Relaxed crystal structures

BeSiB2P4 (I-4), relaxed in r2SCAN:
{"group": "I-4", "cell": {"a": 4.845, "c": 9.549}, "sites": [["B", "2a", 0, 0, 0], ["B", "2c", 0, 0.5, 0.25], ["Be", "2b", 0, 0, 0.5], ["Si", "2d", 0, 0.5, 0.75], ["P", "8g", 0.2842, 0.2407, 0.6198]]}

OsIrSiP3 (Pm), relaxed in r2SCAN:
{"group": "Pm", "cell": {"a": 5.188, "b": 2.91, "c": 5.965, "beta": 89.12}, "sites": [["Os", "1a", 0, 0, 0], ["Ir", "1b", 0.51, 0.5, 0.5083], ["Si", "1a", 0.1648, 0, 0.3712], ["P", "1a", 0.8428, 0, 0.6309], ["P", "1b", 0.3381, 0.5, 0.8805], ["P", "1b", 0.6687, 0.5, 0.131]]}

OsSi4P4 (P1), relaxed in r2SCAN:
{"group": "P1", "cell": {"a": 4.963, "b": 5.638, "c": 6.347, "alpha": 79.5, "beta": 65.04, "gamma": 70.85}, "sites": [["Os", "1a", 0, 0, 0], ["Si", "1a", 0.5328, 0.9748, 0.3109], ["Si", "1a", 0.2437, 0.5955, 0.1189], ["Si", "1a", 0.8984, 0.777, 0.7714], ["Si", "1a", 0.6703, 0.3455, 0.5666], ["P", "1a", 0.4803, 0.0168, 0.6801], ["P", "1a", 0.7451, 0.4119, 0.8759], ["P", "1a", 0.1006, 0.2285, 0.241], ["P", "1a", 0.3326, 0.6426, 0.4356]]}

OsSi2P4 (Cm), relaxed in r2SCAN:
{"group": "Cm", "cell": {"a": 6.483, "b": 7.286, "c": 5.455, "beta": 116.96}, "sites": [["Os", "2a", 0, 0, 0], ["P", "2a", 0.4043, 0, 0.1314], ["P", "2a", 0.5757, 0, 0.8502], ["P", "4b", 0.0628, 0.2295, 0.3387], ["Si", "4b", 0.9298, 0.2201, 0.6522]]}

IrSiP3 (Pc), relaxed in r2SCAN:
{"group": "Pc", "cell": {"a": 4.753, "b": 4.782, "c": 7.127, "beta": 80.08}, "sites": [["Ir", "2a", 0, 0.2497, 0], ["P", "2a", 0.2187, 0.4387, 0.2514], ["P", "2a", 0.7847, 0.0649, 0.747], ["Si", "2a", 0.3735, 0.9086, 0.9134], ["P", "2a", 0.6164, 0.605, 0.0881]]}

Pt2SiP6 (P21/c), relaxed in r2SCAN:
{"group": "P2_1/c", "cell": {"a": 8.136, "b": 5.729, "c": 12.807, "beta": 108.58}, "sites": [["Si", "2a", 0, 0, 0], ["Si", "2b", 0.5, 0, 0], ["Pt", "4e", 0.667, 0.001, 0.3326], ["Pt", "4e", 0.1662, 0, 0.3331], ["P", "4e", 0.131, 0.3931, 0.2627], ["P", "4e", 0.7969, 0.3864, 0.5917], ["P", "4e", 0.4627, 0.3943, 0.9255], ["P", "4e", 0.558, 0.6116, 0.333], ["P", "4e", 0.2245, 0.6087, 0.6674], ["P", "4e", 0.8898, 0.6074, -0.0003]]}

Re2SiP2 (Pbcn), relaxed in r2SCAN:
{"group": "Pbcn", "cell": {"a": 11.227, "b": 8.905, "c": 5.649}, "sites": [["Re", "8d", 0.2408, 0.1849, 0.2499], ["Re", "4c", 0, 0.5658, 0.25], ["Re", "4c", 0, 0.0326, 0.25], ["Si", "8d", 0.4255, 0.2972, 0.4401], ["P", "8d", 0.3159, 0.4353, 0.1073], ["P", "8d", 0.1166, 0.3734, 0.4108]]}

CoSi3P3 (Cm), relaxed in r2SCAN:
{"group": "Cm", "cell": {"a": 6.527, "b": 7.069, "c": 5.378, "beta": 118.7}, "sites": [["Co", "2a", 0, 0, 0], ["Si", "2a", 0.3965, 0, 0.1257], ["P", "2a", 0.5889, 0, 0.8566], ["P", "4b", 0.0671, 0.22, 0.3367], ["Si", "4b", 0.9386, 0.2116, 0.6565]]}

OsSi2P4 (P21), relaxed in r2SCAN:
{"group": "P2_1", "cell": {"a": 6.09, "b": 5.85, "c": 12.879, "beta": 90.29}, "sites": [["Os", "2a", 0.0142, 0, 0.3807], ["Os", "2a", 0.4845, 0.082, 0.881], ["Si", "2a", 0.0619, 0.5351, 0.929], ["P", "2a", 0.0841, 0.3773, 0.45], ["Si", "2a", 0.1627, 0.5021, 0.1822], ["Si", "2a", 0.3782, 0.9296, 0.4263], ["Si", "2a", 0.3718, 0.9635, 0.7152], ["P", "2a", 0.4731, 0.9565, 0.1719], ["P", "2a", 0.0287, 0.1144, 0.6715], ["P", "2a", 0.1137, 0.148, 0.9263], ["P", "2a", 0.1372, 0.1126, 0.214], ["P", "2a", 0.3539, 0.5761, 0.6829], ["P", "2a", 0.4085, 0.7016, 0.9456], ["P", "2a", 0.4355, 0.5392, 0.4304]]}

OsIrSiP7 (Pc), relaxed in r2SCAN:
{"group": "Pn", "cell": {"a": 9.46, "b": 4.74, "c": 7.124, "beta": 80.23}, "sites": [["Ir", "2a", 0, 0.246, 0], ["Os", "2a", 0.0013, 0.7488, 0.4989], ["Si", "2a", 0.1877, 0.9016, 0.9137], ["P", "2a", 0.8066, 0.6083, 0.0872], ["P", "2a", 0.1105, 0.4359, 0.2521], ["P", "2a", 0.8929, 0.0614, 0.7466], ["P", "2a", 0.1882, 0.0904, 0.4097], ["P", "2a", 0.8118, 0.4028, 0.589], ["P", "2a", 0.1079, 0.5567, 0.7502], ["P", "2a", 0.8921, 0.937, 0.2477]]}

OsIrSiP7 (Pc), relaxed in r2SCANh:
{"group": "Pn", "cell": {"a": 9.429, "b": 4.728, "c": 7.109, "beta": 80.29}, "sites": [["Ir", "2a", 0, 0.2465, 0], ["Os", "2a", 0.0015, 0.7488, 0.4989], ["Si", "2a", 0.1878, 0.9017, 0.9135], ["P", "2a", 0.8067, 0.609, 0.0874], ["P", "2a", 0.1107, 0.4362, 0.2521], ["P", "2a", 0.8931, 0.0613, 0.7466], ["P", "2a", 0.1887, 0.0913, 0.4096], ["P", "2a", 0.812, 0.4024, 0.5891], ["P", "2a", 0.1081, 0.5562, 0.7502], ["P", "2a", 0.8923, 0.9376, 0.2475]]}

CoOsSiP7 (Pc), relaxed in r2SCAN:
{"group": "Pn", "cell": {"a": 9.346, "b": 4.697, "c": 6.989, "beta": 80.24}, "sites": [["Co", "2a", 0, 0.2472, 0], ["Os", "2a", 0.0018, 0.7487, 0.4994], ["Si", "2a", 0.186, 0.9092, 0.9158], ["P", "2a", 0.8089, 0.6025, 0.0851], ["P", "2a", 0.1078, 0.4294, 0.2454], ["P", "2a", 0.8975, 0.0671, 0.7535], ["P", "2a", 0.1897, 0.0904, 0.4099], ["P", "2a", 0.812, 0.4022, 0.5893], ["P", "2a", 0.1055, 0.5485, 0.758], ["P", "2a", 0.896, 0.9444, 0.2392]]}

OsIrSiP7 (P1), relaxed in r2SCAN:
{"group": "P1", "cell": {"a": 4.742, "b": 15.237, "c": 7.207, "alpha": 111.02, "beta": 79.47, "gamma": 89.68}, "sites": [["Ir", "1a", 0, 0, 0], ["Os", "1a", 0.0023, 0.4996, -0.0029], ["Os", "1a", 0.9318, 0.1641, 0.6323], ["Ir", "1a", 0.9524, 0.6635, 0.6285], ["Ir", "1a", 0.0536, 0.3354, 0.3789], ["Os", "1a", 0.0603, 0.8364, 0.3817], ["P", "1a", 0.2025, 0.0615, 0.301], ["P", "1a", 0.2118, 0.5604, 0.2909], ["P", "1a", 0.7966, 0.4392, 0.7065], ["P", "1a", 0.7894, 0.9388, 0.7057], ["P", "1a", 0.17, 0.109, 0.8414], ["P", "1a", 0.1866, 0.6081, 0.8448], ["P", "1a", 0.8221, 0.3913, 0.1587], ["P", "1a", 0.8216, 0.8933, 0.1692], ["Si", "1a", 0.6071, 0.1138, 0.1681], ["P", "1a", 0.6088, 0.6152, 0.1724], ["P", "1a", 0.391, 0.385, 0.8296], ["P", "1a", 0.3966, 0.8824, 0.8347], ["P", "1a", 0.592, 0.0512, 0.6376], ["P", "1a", 0.6018, 0.5498, 0.6341], ["Si", "1a", 0.4003, 0.4486, 0.3699], ["P", "1a", 0.3988, 0.9497, 0.3702], ["P", "1a", 0.7199, 0.2245, 0.4299], ["P", "1a", 0.731, 0.7247, 0.4313], ["P", "1a", 0.2693, 0.274, 0.5762], ["P", "1a", 0.2757, 0.775, 0.5761], ["P", "1a", 0.655, 0.2809, 0.9152], ["Si", "1a", 0.6704, 0.7805, 0.917], ["P", "1a", 0.3411, 0.219, 0.0865], ["P", "1a", 0.347, 0.7196, 0.0921]]}

OsIrSiP7 (P21), relaxed in r2SCAN:
{"group": "P2_1", "cell": {"a": 4.758, "b": 9.483, "c": 7.221, "beta": 79.21}, "sites": [["Ir", "2a", 0.9265, 0.872, 0.9397], ["Os", "2a", 0.082, 0.1258, 0.5525], ["P", "2a", 0.7192, 0.961, 0.6948], ["P", "2a", 0.2864, 0.0384, 0.802], ["P", "2a", 0.6662, 0.0455, 0.1409], ["P", "2a", 0.3336, 0.9511, 0.3617], ["P", "2a", 0.5641, 0.7942, 0.5337], ["Si", "2a", 0.436, 0.2041, 0.9717], ["P", "2a", 0.146, 0.7876, 0.201], ["P", "2a", 0.8578, 0.2083, 0.3026]]}

OsIrSiP7 (P21), relaxed in r2SCAN:
{"group": "P2_1", "cell": {"a": 4.745, "b": 18.909, "c": 7.181, "beta": 79.6}, "sites": [["Ir", "2a", 0.9292, 0.9355, 0.941], ["Os", "2a", 0.0922, 0.0635, 0.5532], ["Os", "2a", 0.9417, 0.8112, 0.4499], ["Ir", "2a", 0.0608, 0.1872, 0.0574], ["P", "2a", 0.7278, 0.9811, 0.6948], ["P", "2a", 0.2901, 0.0184, 0.8031], ["P", "2a", 0.6691, 0.0227, 0.1415], ["P", "2a", 0.3405, 0.9761, 0.3619], ["P", "2a", 0.5807, 0.8975, 0.5281], ["Si", "2a", 0.4273, 0.1021, 0.9773], ["Si", "2a", 0.5572, 0.8509, 0.0398], ["P", "2a", 0.4581, 0.1481, 0.4583], ["P", "2a", 0.1599, 0.8575, 0.6941], ["P", "2a", 0.8467, 0.1408, 0.8037], ["P", "2a", 0.1488, 0.8933, 0.2055], ["P", "2a", 0.8654, 0.105, 0.3003], ["P", "2a", 0.7218, 0.7641, 0.199], ["P", "2a", 0.2831, 0.2335, 0.3062], ["P", "2a", 0.3159, 0.7239, 0.3585], ["P", "2a", 0.6772, 0.2763, 0.1398]]}
